Relaxed structures: Cs4BeP2

Films of Cs4BeP2 with (11-20) faces were cut to different thicknesses. Each has the bulk's composition, and bare surfaces. Indices refer to the conventional cell of the ordered crystal (R-3m). The in-plane lattice was held at the bulk's, and all atoms relaxed.

The (11-20) surface of Cs4BeP2 (R-3m), 6.0 Å film, relaxed in HSE06:
14
Lattice="9.5348 -0.024 0 -3.8901 9.8412 0 0 0 15.9884" pbc="T T F"
Cs 7.699 2.169 5.935
Cs -2.054 7.649 5.935
Cs 2.565 2.964 6.5
Cs 3.08 6.853 6.5
P 5.623 4.673 7.47
P 0.022 5.144 7.47
Be -1.945 4.921 7.663
Be 0 0 8.325
P 1.967 0.224 8.518
P 3.678 9.593 8.518
Cs 5.025 1.932 9.488
Cs 0.62 7.885 9.488
Cs -0.109 2.728 10.053
Cs 5.754 7.089 10.053

The (11-20) surface of Cs4BeP2 (R-3m), 6.0 Å film, relaxed in PBEsol:
14
Lattice="9.3869 0.0001 0 -3.8055 9.6271 0 0 0 15.9884" pbc="T T F"
Cs 7.587 2.154 5.946
Cs -2.005 7.473 5.946
Cs 2.557 2.9 6.503
Cs 3.024 6.728 6.503
P 5.519 4.599 7.486
P 0.063 5.028 7.486
Be -1.903 4.814 7.712
Be 0 0 8.276
P 1.966 0.214 8.502
P 3.616 9.413 8.502
Cs 4.927 1.914 9.486
Cs 0.654 7.713 9.486
Cs -0.103 2.66 10.042
Cs 5.684 6.967 10.042

The (11-20) surface of Cs4BeP2 (R-3m), 6.0 Å film, relaxed in r2SCAN:
14
Lattice="9.5284 -0.0254 0 -3.8889 9.8382 0 0 0 15.9884" pbc="T T F"
Cs 7.723 2.156 5.919
Cs -2.083 7.657 5.919
Cs 2.579 2.965 6.49
Cs 3.061 6.848 6.49
P 5.619 4.666 7.459
P 0.02 5.146 7.459
Be -1.944 4.919 7.66
Be 0 0 8.328
P 1.965 0.227 8.529
P 3.675 9.586 8.529
Cs 5.005 1.929 9.498
Cs 0.635 7.884 9.498
Cs -0.139 2.738 10.07
Cs 5.778 7.075 10.07

The (11-20) surface of Cs4BeP2 (R-3m), 9.0 Å film, relaxed in HSE06:
21
Lattice="9.5348 -0.024 0 -3.8901 9.8412 0 0 0 18.9767" pbc="T T F"
Cs 7.696 1.598 6.209
Cs -2.051 8.219 6.209
Cs 2.48 2.949 6.499
Be -1.945 4.921 6.526
Cs 3.164 6.868 6.499
P 5.677 4.341 6.639
P -0.032 5.476 6.639
Be 0 0 9.488
P 1.931 0.509 9.488
Cs 5.097 2.101 9.488
Cs -0.525 3.461 9.488
Cs 6.17 6.356 9.488
Cs 0.547 7.716 9.488
P 3.714 9.308 9.488
P 5.677 4.341 12.338
P -0.032 5.476 12.338
Cs 2.48 2.949 12.478
Be -1.945 4.921 12.45
Cs 3.164 6.868 12.478
Cs 7.696 1.598 12.768
Cs -2.051 8.219 12.768

The (11-20) surface of Cs4BeP2 (R-3m), 9.0 Å film, relaxed in PBEsol:
21
Lattice="9.3869 0.0001 0 -3.8055 9.6271 0 0 0 18.9767" pbc="T T F"
Cs 7.601 1.534 6.304
Cs -2.02 8.093 6.304
Cs 2.428 2.89 6.59
Be -1.903 4.814 6.574
Cs 3.154 6.737 6.59
P 5.583 4.225 6.713
P -0.002 5.402 6.713
Be 0 0 9.488
P 1.918 0.545 9.488
Cs 5.035 2.055 9.488
Cs -0.554 3.393 9.488
Cs 6.136 6.234 9.488
Cs 0.547 7.572 9.488
P 3.664 9.082 9.488
P 5.583 4.225 12.263
P -0.002 5.402 12.263
Cs 2.428 2.89 12.387
Be -1.903 4.814 12.402
Cs 3.154 6.737 12.387
Cs 7.601 1.534 12.673
Cs -2.02 8.093 12.673

The (11-20) surface of Cs4BeP2 (R-3m), 9.0 Å film, relaxed in r2SCAN:
21
Lattice="9.5284 -0.0254 0 -3.8889 9.8382 0 0 0 18.9767" pbc="T T F"
Cs 7.732 1.564 6.233
Cs -2.093 8.249 6.233
Cs 2.464 2.949 6.528
Be -1.944 4.919 6.514
Cs 3.175 6.864 6.528
P 5.681 4.313 6.648
P -0.042 5.5 6.648
Be 0 0 9.488
P 1.92 0.537 9.488
Cs 5.102 2.086 9.488
Cs -0.575 3.462 9.488
Cs 6.215 6.35 9.488
Cs 0.538 7.726 9.488
P 3.72 9.275 9.488
P 5.681 4.313 12.329
P -0.042 5.5 12.329
Cs 2.464 2.949 12.449
Cs 3.175 6.864 12.449
Be -1.944 4.919 12.463
Cs 7.732 1.564 12.744
Cs -2.093 8.249 12.744

The (11-20) surface of Cs4BeP2 (R-3m), 12.0 Å film, relaxed in HSE06:
28
Lattice="9.5348 -0.024 0 -3.8901 9.8412 0 0 0 21.9651" pbc="T T F"
Cs 7.809 1.65 6.153
Cs -2.164 8.167 6.153
Cs 2.505 2.952 6.359
Cs 3.14 6.865 6.359
P 5.681 4.33 6.744
Be -1.945 4.921 6.675
P -0.037 5.487 6.744
Be 0 0 9.091
P 1.905 0.593 9.108
P 3.74 9.225 9.108
Cs 5.121 2.052 9.482
Cs 0.524 7.765 9.482
Cs -0.334 3.588 9.609
Cs 5.978 6.229 9.609
Cs 7.923 1.309 12.356
Cs -2.279 8.508 12.356
Cs 2.469 2.845 12.483
Cs 3.176 6.972 12.483
P 5.685 4.304 12.857
Be -1.945 4.921 12.874
P -0.04 5.513 12.857
P 1.908 0.567 15.221
P 3.736 9.25 15.221
Be 0 0 15.29
Cs 5.085 1.944 15.606
Cs 0.56 7.873 15.606
Cs -0.219 3.246 15.812
Cs 5.864 6.571 15.812

The (11-20) surface of Cs4BeP2 (R-3m), 12.0 Å film, relaxed in PBEsol:
28
Lattice="9.3869 0.0001 0 -3.8055 9.6271 0 0 0 21.9651" pbc="T T F"
Cs 7.703 1.591 6.271
Cs -2.121 8.036 6.271
Cs 2.458 2.893 6.464
Cs 3.124 6.734 6.464
Be -1.903 4.814 6.74
P 5.586 4.215 6.828
P -0.004 5.412 6.828
Be 0 0 9.166
P 1.894 0.62 9.187
P 3.687 9.007 9.187
Cs 5.066 2.027 9.557
Cs -0.358 3.519 9.632
Cs 5.939 6.108 9.632
Cs 0.516 7.6 9.557
Cs 7.842 1.294 12.333
Cs -2.261 8.333 12.333
Cs 2.418 2.786 12.408
Cs 3.163 6.841 12.408
P 5.59 4.194 12.778
Be -1.903 4.814 12.799
P -0.008 5.433 12.778
P 1.899 0.599 15.137
P 3.683 9.029 15.137
Be 0 0 15.225
Cs 5.026 1.92 15.501
Cs 0.555 7.707 15.501
Cs -0.219 3.223 15.694
Cs 5.8 6.404 15.694

The (11-20) surface of Cs4BeP2 (R-3m), 12.0 Å film, relaxed in r2SCAN:
28
Lattice="9.5284 -0.0254 0 -3.8889 9.8382 0 0 0 21.9651" pbc="T T F"
Cs 7.841 1.62 6.175
Cs -2.201 8.193 6.175
Cs 2.495 2.952 6.373
Cs 3.144 6.861 6.373
P 5.685 4.301 6.743
Be -1.944 4.919 6.655
P -0.045 5.511 6.743
Be 0 0 9.122
P 1.894 0.619 9.141
P 3.745 9.193 9.141
Cs 5.133 2.051 9.52
Cs 0.507 7.762 9.52
Cs -0.38 3.593 9.607
Cs 6.019 6.22 9.607
Cs 7.964 1.301 12.358
Cs 2.451 2.843 12.445
Cs 3.188 6.97 12.445
Cs -2.324 8.512 12.358
P 5.69 4.274 12.824
Be -1.944 4.919 12.843
P -0.05 5.539 12.824
P 1.899 0.592 15.222
P 3.74 9.221 15.222
Be 0 0 15.31
Cs 5.089 1.942 15.592
Cs 0.551 7.871 15.592
Cs -0.257 3.274 15.79
Cs 5.897 6.539 15.79

The (11-20) surface of Cs4BeP2 (R-3m), 14.9 Å film, relaxed in HSE06:
35
Lattice="9.5348 -0.024 0 -3.8901 9.8412 0 0 0 24.9535" pbc="T T F"
Cs 7.762 1.625 6.138
Cs -2.117 8.192 6.138
Cs 2.49 2.956 6.384
Cs 3.155 6.861 6.384
Be -1.945 4.921 6.561
P 5.681 4.337 6.656
P -0.036 5.48 6.656
Be 0 0 9.194
P 1.901 0.598 9.219
P 3.743 9.219 9.219
Cs 5.117 2.078 9.433
Cs 0.528 7.739 9.433
Cs -0.462 3.516 9.515
Cs 6.106 6.301 9.515
Cs 7.83 1.159 12.477
Cs 2.424 2.877 12.477
P 5.734 4.165 12.477
Be -1.945 4.921 12.477
P -0.09 5.653 12.477
Cs 3.221 6.94 12.477
Cs -2.185 8.658 12.477
Cs -0.462 3.516 15.438
Cs 6.106 6.301 15.438
Cs 5.117 2.078 15.521
Cs 0.528 7.739 15.521
P 1.901 0.598 15.735
P 3.743 9.219 15.735
Be 0 0 15.759
P 5.681 4.337 18.298
P -0.036 5.48 18.298
Be -1.945 4.921 18.393
Cs 2.49 2.956 18.57
Cs 3.155 6.861 18.57
Cs 7.762 1.625 18.815
Cs -2.117 8.192 18.815

The (11-20) surface of Cs4BeP2 (R-3m), 14.9 Å film, relaxed in PBEsol:
35
Lattice="9.3869 0.0001 0 -3.8055 9.6271 0 0 0 24.9535" pbc="T T F"
Cs 7.663 1.567 6.295
Cs -2.081 8.06 6.295
Cs 2.444 2.896 6.521
Cs 3.138 6.732 6.521
Be -1.903 4.814 6.67
P 5.585 4.226 6.784
P -0.003 5.402 6.784
Be 0 0 9.282
P 1.892 0.62 9.307
P 3.689 9.007 9.307
Cs 5.053 2.042 9.52
Cs 0.529 7.585 9.52
Cs -0.473 3.443 9.577
Cs 6.054 6.184 9.577
Cs 7.735 1.158 12.477
Cs 2.372 2.811 12.477
P 5.63 4.083 12.477
Be -1.903 4.814 12.477
P -0.049 5.544 12.477
Cs 3.209 6.817 12.477
Cs -2.154 8.469 12.477
Cs 5.053 2.042 15.433
Cs -0.473 3.443 15.376
Cs 6.054 6.184 15.376
Cs 0.529 7.585 15.433
P 1.892 0.62 15.646
P 3.689 9.007 15.646
Be 0 0 15.672
P 5.585 4.226 18.169
P -0.003 5.402 18.169
Be -1.903 4.814 18.283
Cs 2.444 2.896 18.433
Cs 3.138 6.732 18.433
Cs 7.663 1.567 18.659
Cs -2.081 8.06 18.659

The (11-20) surface of Cs4BeP2 (R-3m), 14.9 Å film, relaxed in r2SCAN:
35
Lattice="9.5284 -0.0254 0 -3.8889 9.8382 0 0 0 24.9535" pbc="T T F"
Cs 7.795 1.597 6.161
Cs -2.156 8.216 6.161
Cs 2.481 2.954 6.395
Cs 3.159 6.858 6.395
Be -1.944 4.919 6.547
P 5.683 4.314 6.659
P -0.043 5.499 6.659
Be 0 0 9.21
P 1.893 0.616 9.235
P 3.747 9.197 9.235
Cs 5.119 2.071 9.449
Cs 0.521 7.742 9.449
Cs -0.498 3.512 9.516
Cs 6.138 6.3 9.516
Cs 7.859 1.162 12.477
Cs 2.406 2.869 12.477
P 5.732 4.159 12.477
Be -1.944 4.919 12.477
P -0.093 5.654 12.477
Cs 3.233 6.944 12.477
Cs -2.219 8.651 12.477
Cs -0.498 3.512 15.437
Cs 6.138 6.3 15.437
Cs 5.119 2.071 15.505
Cs 0.521 7.742 15.505
Be 0 0 15.743
P 1.893 0.616 15.718
P 3.747 9.197 15.718
P 5.683 4.314 18.295
P -0.043 5.499 18.295
Be -1.944 4.919 18.406
Cs 2.481 2.954 18.558
Cs 3.159 6.858 18.558
Cs 7.795 1.597 18.793
Cs -2.156 8.216 18.793
